Relaxed structures from a DFT study of the hcp Ru(0001) / 7 atomic planes of N-terminated WC-type TaN(0001) / hcp Ru(0001) junction

They can include metastable forms and reference structures, such as a clean host or a free molecule. Learned potentials proposed many of the starting structures, and made any amorphous part.

The stack (N52Ru159Ta39), relaxed in r2SCAN under constraints:
250
Lattice="10.7408 0 0 -5.3704 9.3018 0 0 0 42" pbc="T T F"
Ru 0 1.55 6.5
Ru 2.685 1.55 6.5
Ru 5.37 1.55 6.5
Ru 8.056 1.55 6.5
Ru -1.343 3.876 6.5
Ru 1.343 3.876 6.5
Ru 4.028 3.876 6.5
Ru 6.713 3.876 6.5
Ru -2.685 6.201 6.5
Ru 0 6.201 6.5
Ru 2.685 6.201 6.5
Ru 5.37 6.201 6.5
Ru -4.028 8.527 6.5
Ru -1.343 8.527 6.5
Ru 1.343 8.527 6.5
Ru 4.028 8.527 6.5
Ru 0 0 8.639
Ru 2.685 0 8.639
Ru 5.37 0 8.639
Ru 8.056 0 8.639
Ru -1.343 2.325 8.639
Ru 1.343 2.325 8.639
Ru 4.028 2.325 8.639
Ru 6.713 2.325 8.639
Ru -2.685 4.651 8.639
Ru 0 4.651 8.639
Ru 2.685 4.651 8.639
Ru 5.37 4.651 8.639
Ru -4.028 6.976 8.639
Ru -1.343 6.976 8.639
Ru 1.343 6.976 8.639
Ru 4.028 6.976 8.639
Ru -0.007 1.55 10.776
Ru 8.048 1.546 10.799
Ru 2.691 1.551 10.756
Ru 5.371 1.555 10.775
Ru -1.337 3.872 10.798
Ru 1.349 3.876 10.775
Ru 4.028 3.886 10.766
Ru 6.711 3.884 10.798
Ru -2.684 6.197 10.775
Ru 0.007 6.195 10.765
Ru 2.684 6.201 10.78
Ru 5.365 6.207 10.774
Ru -4.033 8.532 10.755
Ru -1.346 8.522 10.757
Ru 1.339 8.52 10.775
Ru 4.018 8.523 10.765
Ru 2.683 0.002 12.871
Ru 5.372 0.011 12.904
Ru 1.332 2.325 12.905
Ru 6.72 2.339 12.947
Ru 9.382 2.327 12.949
Ru 4.02 2.351 12.894
Ru 8.061 4.639 12.947
Ru 2.671 4.685 12.934
Ru -4.025 6.971 12.904
Ru -1.32 6.971 12.893
Ru 1.375 6.97 12.933
Ru 4.003 6.953 12.934
Ru 5.35 9.285 12.894
Ru 0.015 4.655 12.959
Ru 5.357 4.666 12.959
Ru 2.678 9.287 12.958
Ru 2.738 1.547 14.928
Ru -1.378 8.485 14.925
Ru -4.052 8.579 14.926
Ru 5.383 1.519 14.979
Ru 0.02 1.577 14.982
Ru 1.379 3.826 15.049
Ru 4.083 3.872 15.029
Ru -2.72 6.209 14.977
Ru -0.031 6.156 15.029
Ru 5.395 6.26 15.047
Ru 1.277 8.518 15.046
Ru 3.997 8.575 15.031
Ru 8.051 1.536 15.073
Ru -1.329 3.881 15.069
Ru 6.704 3.888 15.066
N 8.051 3.103 16.701
N 2.299 4.485 16.718
N 4.356 6.744 16.709
N 1.376 7.392 16.716
N 8.884 0.279 16.765
N 5.981 0.96 16.816
N 0.203 2.389 16.815
N 5.181 3.796 16.764
N -0.658 5.241 16.763
N 7.224 5.969 16.808
N 3.072 1.655 16.879
N -1.46 8.144 16.875
N -4.315 8.826 16.874
Ta 3.917 5.027 17.925
Ta 1.038 5.724 17.929
Ta 3.08 7.869 17.928
Ta 2.679 0.006 18.002
Ta -0.222 0.718 17.989
Ta 7.643 1.442 17.998
Ta 4.746 2.163 17.989
Ta 1.837 2.89 17.992
Ta -1.047 3.585 17.995
Ta 6.813 4.288 17.991
Ta -1.857 6.438 17.982
Ta 5.971 7.135 17.982
Ta 0.228 8.595 17.989
N 2.264 4.545 19.441
N 4.321 6.678 19.433
N 1.449 7.397 19.44
N 8.878 0.243 19.456
N 5.998 0.963 19.471
N 3.087 1.683 19.486
N 0.192 2.402 19.472
N 8.051 3.104 19.455
N 5.153 3.816 19.45
N -0.625 5.258 19.45
N 7.219 5.954 19.459
N -1.445 8.119 19.479
N -4.349 8.828 19.478
Ta 3.916 5.012 20.849
Ta 2.676 0.008 20.882
Ta -0.216 0.722 20.878
Ta 7.638 1.435 20.881
Ta 4.744 2.152 20.878
Ta 1.851 2.872 20.885
Ta -1.036 3.587 20.874
Ta 6.81 4.295 20.865
Ta 1.03 5.732 20.854
Ta -1.862 6.448 20.865
Ta 5.978 7.158 20.861
Ta 3.091 7.876 20.856
Ta 0.205 8.592 20.877
N 8.87 0.245 22.3
N 5.983 0.954 22.306
N 3.085 1.678 22.297
N 0.203 2.398 22.296
N 8.053 3.104 22.278
N 5.157 3.81 22.265
N 2.269 4.536 22.282
N -0.611 5.264 22.265
N 7.223 5.969 22.253
N 4.322 6.681 22.262
N 1.448 7.4 22.292
N -1.449 8.12 22.278
N -4.36 8.835 22.272
Ta 6.823 4.288 23.748
Ta 3.914 4.995 23.741
Ta -1.861 6.464 23.748
Ta 5.966 7.154 23.744
Ta 2.662 0.019 23.76
Ta -0.223 0.732 23.763
Ta 7.63 1.43 23.776
Ta 4.74 2.14 23.764
Ta 1.852 2.87 23.794
Ta -1.019 3.593 23.755
Ta 1.041 5.733 23.752
Ta 3.088 7.885 23.767
Ta 0.212 8.59 23.773
N 8.079 3.13 24.912
N 5.199 3.818 24.897
N -0.638 5.298 24.897
N 7.223 5.971 24.857
N 4.333 6.644 24.902
N -1.485 8.131 24.911
N -4.377 8.792 24.898
N 8.883 0.254 25.04
N 5.969 0.962 25.046
N 3.108 1.649 25.011
N 0.166 2.39 25.012
N 2.284 4.57 25.004
N 1.445 7.386 25.036
Ru 9.96 1.32 26.675
Ru 4.52 1.372 26.678
Ru 7.178 1.365 26.732
Ru 1.821 5.939 26.669
Ru 0.503 8.247 26.728
Ru 3.253 8.327 26.733
Ru 1.919 1.33 26.778
Ru 0.477 3.595 26.779
Ru 8.498 3.618 26.796
Ru 3.16 3.711 26.773
Ru 5.818 3.71 26.791
Ru -0.851 5.895 26.789
Ru 7.223 5.978 26.83
Ru 4.543 6.056 26.794
Ru -4.779 8.329 26.794
Ru -2.113 8.262 26.795
Ru 5.884 0.547 28.828
Ru 0.501 0.554 28.838
Ru 3.204 0.555 28.831
Ru 8.561 0.552 28.829
Ru -0.834 2.87 28.832
Ru 1.854 2.878 28.821
Ru 4.541 2.868 28.836
Ru 0.518 5.211 28.835
Ru 3.19 5.209 28.828
Ru 1.856 7.533 28.827
Ru 7.225 2.866 28.861
Ru -2.174 5.204 28.883
Ru 5.881 5.203 28.882
Ru -3.517 7.528 28.884
Ru -0.822 7.537 28.86
Ru 4.528 7.532 28.862
Ru 1.855 1.328 30.988
Ru 4.542 1.324 30.991
Ru 7.22 1.325 31.013
Ru 9.902 1.328 30.991
Ru 0.507 3.654 30.988
Ru 3.196 3.658 30.987
Ru 5.875 3.653 31.006
Ru 8.56 3.65 31.008
Ru -0.829 5.976 31.005
Ru 1.855 5.985 30.989
Ru 4.536 5.985 31.007
Ru 7.223 5.979 31.017
Ru -2.169 8.303 31.007
Ru 0.515 8.305 31.012
Ru 3.193 8.31 31.012
Ru 5.883 8.31 31.007
Ru 0.509 0.554 33.137
Ru 3.194 0.554 33.137
Ru 5.879 0.554 33.137
Ru 8.564 0.554 33.137
Ru -0.834 2.88 33.137
Ru 1.851 2.88 33.137
Ru 4.536 2.88 33.137
Ru 7.222 2.88 33.137
Ru -2.177 5.205 33.137
Ru 0.509 5.205 33.137
Ru 3.194 5.205 33.137
Ru 5.879 5.205 33.137
Ru -3.519 7.53 33.137
Ru -0.834 7.53 33.137
Ru 1.851 7.53 33.137
Ru 4.536 7.53 33.137
Ru 1.851 1.329 35.276
Ru 4.536 1.329 35.276
Ru 7.222 1.329 35.276
Ru 9.907 1.329 35.276
Ru 0.509 3.655 35.276
Ru 3.194 3.655 35.276
Ru 5.879 3.655 35.276
Ru 8.564 3.655 35.276
Ru -0.834 5.98 35.276
Ru 1.851 5.98 35.276
Ru 4.536 5.98 35.276
Ru 7.222 5.98 35.276
Ru -2.177 8.306 35.276
Ru 0.509 8.306 35.276
Ru 3.194 8.306 35.276
Ru 5.879 8.306 35.276

The stack (N52Ru158Ta39), relaxed in r2SCAN under constraints:
249
Lattice="10.7408 0 0 -5.3704 9.3018 0 0 0 42" pbc="T T F"
Ru -0.306 1.842 6.5
Ru 2.379 1.842 6.5
Ru 5.064 1.842 6.5
Ru 7.75 1.842 6.5
Ru -1.649 4.167 6.5
Ru 1.037 4.167 6.5
Ru 3.722 4.167 6.5
Ru 6.407 4.167 6.5
Ru -2.991 6.493 6.5
Ru -0.306 6.493 6.5
Ru 2.379 6.493 6.5
Ru 5.064 6.493 6.5
Ru -4.334 8.818 6.5
Ru -1.649 8.818 6.5
Ru 1.037 8.818 6.5
Ru 3.722 8.818 6.5
Ru 2.379 0.292 8.639
Ru 5.064 0.292 8.639
Ru 7.75 0.292 8.639
Ru 10.435 0.292 8.639
Ru 1.037 2.617 8.639
Ru 3.722 2.617 8.639
Ru 6.407 2.617 8.639
Ru 9.092 2.617 8.639
Ru -0.306 4.942 8.639
Ru 2.379 4.942 8.639
Ru 5.064 4.942 8.639
Ru 7.75 4.942 8.639
Ru -1.649 7.268 8.639
Ru 1.037 7.268 8.639
Ru 3.722 7.268 8.639
Ru 6.407 7.268 8.639
Ru -0.305 1.835 10.786
Ru 2.382 1.838 10.765
Ru 5.064 1.848 10.765
Ru 7.746 1.841 10.782
Ru -1.654 4.162 10.76
Ru 1.037 4.162 10.765
Ru 3.715 4.166 10.765
Ru 6.401 4.168 10.764
Ru -2.995 6.5 10.76
Ru -0.301 6.491 10.761
Ru 2.38 6.49 10.783
Ru 5.056 6.494 10.785
Ru -4.334 8.821 10.783
Ru -1.647 8.821 10.764
Ru 1.04 8.822 10.785
Ru 3.72 8.818 10.824
Ru 2.374 0.3 12.943
Ru 5.053 0.316 12.917
Ru 1.059 2.614 12.92
Ru 3.718 2.619 12.95
Ru 6.4 2.611 12.942
Ru 9.094 2.605 12.926
Ru -0.308 4.941 12.875
Ru 2.386 4.942 12.944
Ru 5.046 4.923 12.919
Ru 7.745 4.945 12.874
Ru -1.648 7.27 12.874
Ru 1.043 7.278 12.927
Ru 6.391 7.271 12.925
Ru 7.769 0.278 12.96
Ru 10.411 0.281 12.962
Ru 3.72 7.293 12.962
Ru -1.716 4.177 14.937
Ru -0.285 6.432 14.939
Ru -2.952 6.543 14.936
Ru -0.395 1.845 15.028
Ru 7.72 1.837 15.038
Ru 0.968 4.108 14.98
Ru 6.385 4.254 14.976
Ru 2.393 6.473 15.044
Ru 5.11 6.564 15.028
Ru 1.074 8.743 15.026
Ru -4.323 8.842 15.041
Ru -1.567 8.791 14.974
Ru 2.351 1.806 15.078
Ru 5.105 1.839 15.073
Ru 3.699 4.205 15.078
N 3.715 2.616 16.642
N 9.479 1.227 16.735
N 5.005 7.624 16.737
N 2.041 8.294 16.734
N 1.666 0.492 16.76
N 6.583 1.901 16.755
N 0.831 3.364 16.834
N 5.805 4.743 16.83
N 2.9 5.455 16.763
N -0.856 9.04 16.828
N -2.038 4.045 16.879
N -0.012 6.213 16.881
N -2.906 6.883 16.88
Ta 7.847 0.695 17.926
Ta 3.315 7.151 17.933
Ta 5.361 9.3 17.931
Ta 4.948 1.428 17.986
Ta 2.073 2.143 17.995
Ta -0.806 2.84 18
Ta 7.023 3.553 17.992
Ta 4.127 4.276 17.995
Ta 1.252 5.009 18.004
Ta -1.653 5.715 17.998
Ta 6.173 6.42 18.001
Ta 0.415 7.885 17.999
Ta -2.495 8.583 17.994
N 9.506 1.177 19.439
N 6.608 1.899 19.448
N 4.95 7.625 19.443
N 2.071 8.342 19.439
N 1.652 0.471 19.458
N 3.715 2.617 19.452
N 0.841 3.328 19.48
N -2.06 4.044 19.484
N 5.77 4.753 19.475
N 2.892 5.474 19.463
N 0.001 6.196 19.491
N -2.899 6.904 19.487
N -0.83 9.065 19.469
Ta 7.849 0.705 20.843
Ta 4.953 1.422 20.871
Ta 2.066 2.139 20.892
Ta -0.823 2.854 20.874
Ta 7.02 3.566 20.874
Ta 4.128 4.284 20.892
Ta 1.242 5 20.898
Ta -1.653 5.715 20.887
Ta 6.192 6.429 20.877
Ta 3.308 7.145 20.853
Ta 0.415 7.863 20.873
Ta -2.483 8.578 20.879
Ta 5.37 9.295 20.851
N 1.649 0.469 22.29
N 9.5 1.186 22.253
N 6.605 1.892 22.258
N 3.709 2.617 22.303
N 0.833 3.336 22.306
N -2.069 4.055 22.283
N 5.78 4.759 22.297
N 2.895 5.471 22.299
N 0.003 6.192 22.301
N -2.895 6.909 22.31
N 4.965 7.622 22.268
N 2.076 8.337 22.253
N -0.837 9.048 22.28
Ta 0.01 0.002 23.746
Ta 7.849 0.705 23.742
Ta 4.934 1.411 23.748
Ta -0.825 2.877 23.748
Ta 3.325 7.134 23.74
Ta 2.074 2.143 23.815
Ta 7.007 3.573 23.757
Ta 4.121 4.291 23.815
Ta 1.238 4.989 23.818
Ta -1.661 5.72 23.768
Ta 6.202 6.435 23.762
Ta 0.415 7.847 23.756
Ta -2.483 8.57 23.763
N 9.485 1.205 24.865
N 6.597 1.871 24.867
N -2.095 4.031 24.923
N 4.958 7.658 24.914
N 2.095 8.339 24.865
N -0.803 9.035 24.921
N 1.657 0.448 24.989
N 3.765 2.615 25.012
N 0.8 3.288 25.013
N 5.795 4.782 24.992
N 2.87 5.521 25.008
N -0.024 6.195 24.993
N -2.895 6.908 25.113
Ru 1.151 1.463 26.706
Ru 3.867 1.553 26.72
Ru -0.169 3.732 26.722
Ru 5.173 3.831 26.709
Ru -1.509 6.131 26.678
Ru 1.105 6.129 26.71
Ru 3.731 6.136 26.719
Ru 6.478 6.097 26.675
Ru -2.915 8.497 26.676
Ru 9.213 1.421 26.808
Ru 6.545 1.533 26.812
Ru 7.931 3.78 26.774
Ru 5.094 8.398 26.769
Ru -0.229 8.546 26.774
Ru 2.411 8.468 26.809
Ru -0.201 2.268 28.822
Ru 2.477 2.283 28.787
Ru 5.147 2.26 28.824
Ru -1.56 4.607 28.832
Ru 1.155 4.57 28.789
Ru 3.796 4.572 28.786
Ru 6.5 4.591 28.807
Ru -2.896 6.91 28.8
Ru -0.214 6.903 28.808
Ru 2.48 6.897 28.822
Ru 5.185 6.905 28.829
Ru -4.229 9.234 28.806
Ru -1.568 9.215 28.831
Ru 7.849 2.259 28.875
Ru 1.131 9.236 28.874
Ru 3.818 9.232 28.873
Ru 2.476 3.807 30.925
Ru 1.136 1.48 30.966
Ru 3.812 1.484 30.964
Ru 6.502 1.489 30.988
Ru 9.196 1.48 30.988
Ru -0.204 3.812 30.964
Ru 5.163 3.81 30.967
Ru 7.85 3.811 30.985
Ru -1.55 6.139 30.984
Ru 1.131 6.132 30.967
Ru 3.821 6.126 30.963
Ru 6.508 6.129 30.984
Ru -2.899 8.457 30.984
Ru -0.214 8.46 30.985
Ru 2.473 8.453 30.989
Ru 5.163 8.453 30.983
Ru -0.208 2.257 33.11
Ru 2.478 2.257 33.11
Ru 5.163 2.257 33.11
Ru 7.848 2.257 33.11
Ru -1.55 4.583 33.11
Ru 1.135 4.583 33.11
Ru 3.82 4.583 33.11
Ru 6.505 4.583 33.11
Ru -2.893 6.908 33.11
Ru -0.208 6.908 33.11
Ru 2.478 6.908 33.11
Ru 5.163 6.908 33.11
Ru -4.235 9.234 33.11
Ru -1.55 9.234 33.11
Ru 1.135 9.234 33.11
Ru 3.82 9.234 33.11
Ru 1.135 1.482 35.249
Ru 3.82 1.482 35.249
Ru 6.505 1.482 35.249
Ru 9.191 1.482 35.249
Ru -0.208 3.808 35.249
Ru 2.478 3.808 35.249
Ru 5.163 3.808 35.249
Ru 7.848 3.808 35.249
Ru -1.55 6.133 35.249
Ru 1.135 6.133 35.249
Ru 3.82 6.133 35.249
Ru 6.505 6.133 35.249
Ru -2.893 8.458 35.249
Ru -0.208 8.458 35.249
Ru 2.478 8.458 35.249
Ru 5.163 8.458 35.249

The stack (N52Ru158Ta39), relaxed in r2SCAN under constraints:
249
Lattice="10.7408 0 0 -5.3704 9.3018 0 0 0 42" pbc="T T F"
Ru 0 1.55 6.5
Ru 2.685 1.55 6.5
Ru 5.37 1.55 6.5
Ru 8.056 1.55 6.5
Ru -1.343 3.876 6.5
Ru 1.343 3.876 6.5
Ru 4.028 3.876 6.5
Ru 6.713 3.876 6.5
Ru -2.685 6.201 6.5
Ru 0 6.201 6.5
Ru 2.685 6.201 6.5
Ru 5.37 6.201 6.5
Ru -4.028 8.527 6.5
Ru -1.343 8.527 6.5
Ru 1.343 8.527 6.5
Ru 4.028 8.527 6.5
Ru 0 0 8.639
Ru 2.685 0 8.639
Ru 5.37 0 8.639
Ru 8.056 0 8.639
Ru -1.343 2.325 8.639
Ru 1.343 2.325 8.639
Ru 4.028 2.325 8.639
Ru 6.713 2.325 8.639
Ru -2.685 4.651 8.639
Ru 0 4.651 8.639
Ru 2.685 4.651 8.639
Ru 5.37 4.651 8.639
Ru -4.028 6.976 8.639
Ru -1.343 6.976 8.639
Ru 1.343 6.976 8.639
Ru 4.028 6.976 8.639
Ru -0.004 1.545 10.77
Ru 2.686 1.546 10.767
Ru 5.365 1.55 10.764
Ru 8.048 1.552 10.771
Ru -1.344 3.877 10.761
Ru 1.343 3.869 10.769
Ru 4.024 3.87 10.788
Ru 6.709 3.878 10.774
Ru -2.681 6.205 10.771
Ru 0.005 6.202 10.771
Ru 2.684 6.198 10.789
Ru 5.373 6.201 10.79
Ru -4.024 8.528 10.788
Ru -1.34 8.53 10.764
Ru 1.338 8.531 10.784
Ru 4.024 8.528 10.789
Ru 2.691 0 12.947
Ru 5.365 0.006 12.949
Ru -1.345 2.327 12.896
Ru 1.35 2.321 12.915
Ru 6.7 2.316 12.921
Ru 2.689 4.645 12.946
Ru 5.363 4.644 12.946
Ru -0.001 4.651 12.896
Ru 8.054 4.65 12.898
Ru -4.027 6.985 12.949
Ru -1.346 6.987 12.917
Ru 1.338 6.988 12.938
Ru -5.363 9.3 12.942
Ru 2.677 9.3 12.948
Ru 4.026 2.323 12.953
Ru 4.026 6.976 12.957
Ru -0.083 1.527 14.985
Ru 2.626 1.525 15.042
Ru 7.998 1.595 14.988
Ru 1.336 3.797 14.981
Ru -1.341 3.882 14.952
Ru 6.733 3.96 14.995
Ru 0.064 6.148 14.986
Ru 2.718 6.137 15.002
Ru -2.619 6.239 14.987
Ru 5.402 6.257 14.997
Ru -1.301 8.488 15.044
Ru 3.962 8.519 15.003
Ru 5.376 1.604 15.056
Ru 4.055 3.912 15.102
Ru -4.085 8.54 15.106
Ru 1.363 8.485 15.099
N 2.359 0.335 16.749
N 4.43 2.503 16.739
N -0.093 8.933 16.723
N 3.589 5.324 16.771
N 5.71 7.505 16.767
N 2.768 8.244 16.77
N -0.481 1.101 16.892
N 7.361 1.761 16.867
N 1.536 3.249 16.885
N -1.344 3.915 16.929
N 6.519 4.595 16.876
N 0.675 6.073 16.883
N -2.199 6.76 16.865
Ta 8.586 0.573 18.022
Ta 5.665 1.302 18.003
Ta 2.786 2.006 18.011
Ta 7.738 3.428 18.035
Ta 4.836 4.159 18.016
Ta 1.96 4.898 18.035
Ta -0.946 5.601 18.035
Ta 6.897 6.3 18.023
Ta 4.025 7.024 17.983
Ta 1.136 7.752 18.011
Ta -1.754 8.461 18.002
Ta -4.641 9.16 18.026
Ta -0.09 2.737 18.052
N 2.374 0.343 19.483
N -0.503 1.061 19.524
N 7.328 1.772 19.501
N 4.427 2.49 19.478
N 1.548 3.206 19.523
N -1.342 3.919 19.541
N 6.492 4.628 19.508
N 3.608 5.36 19.487
N 0.716 6.079 19.511
N -2.175 6.784 19.502
N 5.674 7.497 19.488
N 2.793 8.217 19.481
N -0.107 8.936 19.467
Ta 8.573 0.585 20.906
Ta 5.673 1.298 20.892
Ta 2.784 2.015 20.921
Ta 7.742 3.443 20.919
Ta 4.848 4.16 20.903
Ta 1.961 4.877 20.918
Ta -0.934 5.591 20.925
Ta 6.912 6.307 20.904
Ta 4.025 7.024 20.889
Ta 1.133 7.738 20.895
Ta -1.763 8.453 20.895
Ta -4.649 9.171 20.92
Ta -0.103 2.729 20.955
N 2.364 0.347 22.325
N -0.513 1.065 22.349
N 7.325 1.778 22.302
N 4.436 2.492 22.314
N 1.552 3.204 22.349
N -1.345 3.92 22.35
N 6.5 4.643 22.331
N 3.622 5.35 22.313
N 0.727 6.064 22.315
N -2.183 6.779 22.31
N 5.674 7.5 22.319
N 2.786 8.217 22.292
N -0.111 8.924 22.285
Ta 8.571 0.602 23.775
Ta 5.662 1.293 23.77
Ta 2.778 2.024 23.845
Ta 7.731 3.452 23.803
Ta 4.863 4.173 23.789
Ta 1.971 4.859 23.81
Ta -0.941 5.56 23.826
Ta 6.908 6.309 23.784
Ta 4.038 7.024 23.784
Ta 1.14 7.733 23.784
Ta -1.778 8.44 23.769
Ta -4.642 9.176 23.83
Ta -0.106 2.732 23.916
N 7.287 1.757 24.923
N 0.723 6.064 24.943
N -2.159 6.771 24.95
N 2.78 8.246 24.901
N -0.12 8.902 24.886
N 2.417 0.335 25.008
N 4.46 2.502 24.982
N 3.606 5.378 24.975
N 5.687 7.496 25.02
N -0.522 1.015 25.067
N 1.556 3.242 25.063
N -1.421 3.909 25.056
N 6.515 4.663 25.108
Ru 9.355 1.628 26.746
Ru 5.265 3.95 26.713
Ru 8.068 3.942 26.677
Ru 2.484 3.977 26.7
Ru 6.597 6.356 26.7
Ru 5.275 8.61 26.72
Ru 6.707 1.643 26.814
Ru 3.968 1.695 26.752
Ru 1.158 6.328 26.829
Ru 3.844 6.262 26.77
Ru -1.495 6.424 26.792
Ru 2.591 8.572 26.843
Ru -2.733 8.722 26.763
Ru -0.087 8.686 26.842
Ru 1.245 0.138 28.802
Ru 9.311 0.123 28.841
Ru -0.082 2.449 28.842
Ru 2.545 2.437 28.794
Ru 5.263 2.448 28.845
Ru 7.96 2.478 28.844
Ru 1.228 4.733 28.804
Ru -1.408 4.762 28.809
Ru 3.962 4.767 28.838
Ru 6.615 4.765 28.819
Ru 5.274 7.089 28.829
Ru 3.918 0.12 28.867
Ru 6.619 0.124 28.901
Ru -2.808 7.076 28.854
Ru -0.101 7.095 28.892
Ru 2.594 7.092 28.895
Ru 1.249 1.668 30.955
Ru 3.929 1.671 30.991
Ru 6.626 1.673 31.004
Ru 9.313 1.674 30.977
Ru -0.094 3.996 30.961
Ru 2.593 3.986 30.971
Ru 5.282 3.989 31.002
Ru 7.967 4.004 30.986
Ru -1.444 6.321 31.003
Ru 1.244 6.306 31.003
Ru 3.932 6.31 30.998
Ru 6.615 6.316 31.005
Ru -2.789 8.643 30.987
Ru -0.096 8.65 31.007
Ru 2.594 8.642 31.007
Ru 5.277 8.639 30.985
Ru 1.249 0.116 33.125
Ru 3.934 0.116 33.125
Ru 6.619 0.116 33.125
Ru 9.304 0.116 33.125
Ru -0.094 2.442 33.125
Ru 2.591 2.442 33.125
Ru 5.277 2.442 33.125
Ru 7.962 2.442 33.125
Ru -1.436 4.767 33.125
Ru 1.249 4.767 33.125
Ru 3.934 4.767 33.125
Ru 6.619 4.767 33.125
Ru -2.779 7.093 33.125
Ru -0.094 7.093 33.125
Ru 2.591 7.093 33.125
Ru 5.277 7.093 33.125
Ru 1.249 1.667 35.265
Ru 3.934 1.667 35.265
Ru 6.619 1.667 35.265
Ru 9.304 1.667 35.265
Ru -0.094 3.992 35.265
Ru 2.591 3.992 35.265
Ru 5.277 3.992 35.265
Ru 7.962 3.992 35.265
Ru -1.436 6.317 35.265
Ru 1.249 6.317 35.265
Ru 3.934 6.317 35.265
Ru 6.619 6.317 35.265
Ru -2.779 8.643 35.265
Ru -0.094 8.643 35.265
Ru 2.591 8.643 35.265
Ru 5.277 8.643 35.265

One of the parted halves (N52Ru80Ta39), relaxed in r2SCAN with the first 32 atoms held:
171
Lattice="10.7408 0 0 -5.3704 9.3018 0 0 0 42" pbc="T T F"
Ru 0 1.55 6.5
Ru 2.685 1.55 6.5
Ru 5.37 1.55 6.5
Ru 8.056 1.55 6.5
Ru -1.343 3.876 6.5
Ru 1.343 3.876 6.5
Ru 4.028 3.876 6.5
Ru 6.713 3.876 6.5
Ru -2.685 6.201 6.5
Ru 0 6.201 6.5
Ru 2.685 6.201 6.5
Ru 5.37 6.201 6.5
Ru -4.028 8.527 6.5
Ru -1.343 8.527 6.5
Ru 1.343 8.527 6.5
Ru 4.028 8.527 6.5
Ru 0 0 8.639
Ru 2.685 0 8.639
Ru 5.37 0 8.639
Ru 8.056 0 8.639
Ru -1.343 2.325 8.639
Ru 1.343 2.325 8.639
Ru 4.028 2.325 8.639
Ru 6.713 2.325 8.639
Ru -2.685 4.651 8.639
Ru 0 4.651 8.639
Ru 2.685 4.651 8.639
Ru 5.37 4.651 8.639
Ru -4.028 6.976 8.639
Ru -1.343 6.976 8.639
Ru 1.343 6.976 8.639
Ru 4.028 6.976 8.639
Ru -0.004 1.545 10.77
Ru 2.681 1.543 10.761
Ru 5.364 1.556 10.761
Ru 8.055 1.555 10.771
Ru -1.344 3.876 10.758
Ru 1.336 3.874 10.77
Ru 4.014 3.874 10.787
Ru 6.707 3.88 10.769
Ru -2.683 6.198 10.77
Ru 0.004 6.202 10.77
Ru 2.681 6.204 10.798
Ru 5.366 6.199 10.797
Ru -4.023 8.518 10.787
Ru -1.337 8.529 10.762
Ru 1.345 8.537 10.787
Ru 4.029 8.526 10.797
Ru 5.367 0.012 12.945
Ru 8.06 0.001 12.949
Ru -1.336 2.324 12.899
Ru 1.353 2.324 12.912
Ru 4.015 2.32 12.946
Ru 6.701 2.317 12.912
Ru 5.345 4.643 12.939
Ru 8.044 4.645 12.897
Ru -0.005 4.663 12.898
Ru 2.679 4.658 12.948
Ru -1.35 6.99 12.911
Ru 1.343 7.002 12.94
Ru 6.705 6.971 12.947
Ru -5.355 9.288 12.941
Ru -2.678 9.298 12.945
Ru 4.025 6.978 12.971
Ru -1.347 3.878 14.938
Ru -0.054 1.507 14.986
Ru 2.613 1.488 15.021
Ru 5.35 1.639 15.021
Ru 8.012 1.609 14.983
Ru 1.309 3.812 14.982
Ru 6.696 3.942 14.985
Ru -2.618 6.209 14.981
Ru 0.06 6.181 14.984
Ru 2.693 6.183 15.048
Ru 5.378 6.219 15.045
Ru -1.258 8.497 15.022
Ru 4.006 8.529 15.048
Ru 3.964 3.887 15.099
Ru -4.01 8.469 15.097
Ru 1.381 8.573 15.095
N 2.308 0.293 16.755
N 4.452 2.499 16.752
N 3.624 5.302 16.762
N 5.664 7.475 16.761
N 2.763 8.154 16.761
N -0.081 8.84 16.754
N -0.535 1.031 16.862
N 7.367 1.722 16.873
N 1.522 3.204 16.875
N -1.353 3.876 16.924
N 6.517 4.59 16.864
N 0.698 6.007 16.865
N -2.21 6.704 16.875
Ta 6.901 0.043 18.021
Ta 4.017 0.776 17.973
Ta 1.144 1.504 18.01
Ta 8.985 2.194 18.041
Ta 6.084 2.9 18.01
Ta 3.209 3.639 18.021
Ta 0.305 4.368 18.041
Ta -2.608 5.066 18.041
Ta 5.26 5.797 18.018
Ta 2.374 6.491 18.018
Ta -0.547 7.226 18.009
Ta -3.43 7.946 18.021
Ta 4.418 8.642 18.018
N 2.367 0.308 19.473
N -0.528 1.011 19.501
N 7.319 1.715 19.503
N 4.437 2.439 19.472
N 1.552 3.166 19.504
N -1.354 3.876 19.525
N 6.493 4.594 19.501
N 3.613 5.308 19.481
N 0.715 6.024 19.501
N -2.192 6.749 19.504
N 5.664 7.462 19.481
N 2.773 8.161 19.481
N -0.124 8.883 19.472
Ta 6.906 0.058 20.905
Ta 4.017 0.776 20.886
Ta 1.128 1.493 20.905
Ta 8.974 2.204 20.92
Ta 6.082 2.919 20.905
Ta 3.195 3.637 20.905
Ta 0.301 4.355 20.92
Ta -2.595 5.071 20.92
Ta 5.256 5.786 20.908
Ta 2.365 6.5 20.908
Ta -0.53 7.218 20.905
Ta -3.421 7.935 20.905
Ta 4.429 8.646 20.909
N 2.368 0.303 22.281
N -0.525 1.012 22.294
N 7.316 1.726 22.292
N 4.43 2.441 22.281
N 1.543 3.16 22.292
N -1.355 3.877 22.302
N 6.49 4.591 22.294
N 3.605 5.308 22.291
N 0.712 6.029 22.293
N -2.182 6.745 22.292
N 5.668 7.456 22.291
N 2.775 8.169 22.29
N -0.12 8.888 22.28
Ta 6.905 0.06 23.865
Ta 4.015 0.773 23.853
Ta 1.127 1.489 23.867
Ta 8.975 2.204 23.877
Ta 6.079 2.916 23.866
Ta 3.187 3.633 23.866
Ta 0.296 4.352 23.878
Ta -2.595 5.064 23.877
Ta 5.253 5.778 23.87
Ta 2.36 6.5 23.869
Ta -0.531 7.216 23.865
Ta -3.418 7.927 23.866
Ta 4.431 8.644 23.87
N 2.369 0.289 24.873
N -0.52 1.005 24.883
N 7.329 1.721 24.881
N 4.434 2.437 24.873
N 1.541 3.153 24.883
N -1.349 3.867 24.891
N 6.499 4.581 24.882
N 3.607 5.299 24.879
N 0.715 6.016 24.883
N -2.175 6.728 24.882
N 5.675 7.444 24.879
N 2.784 8.162 24.879
N -0.11 8.877 24.873
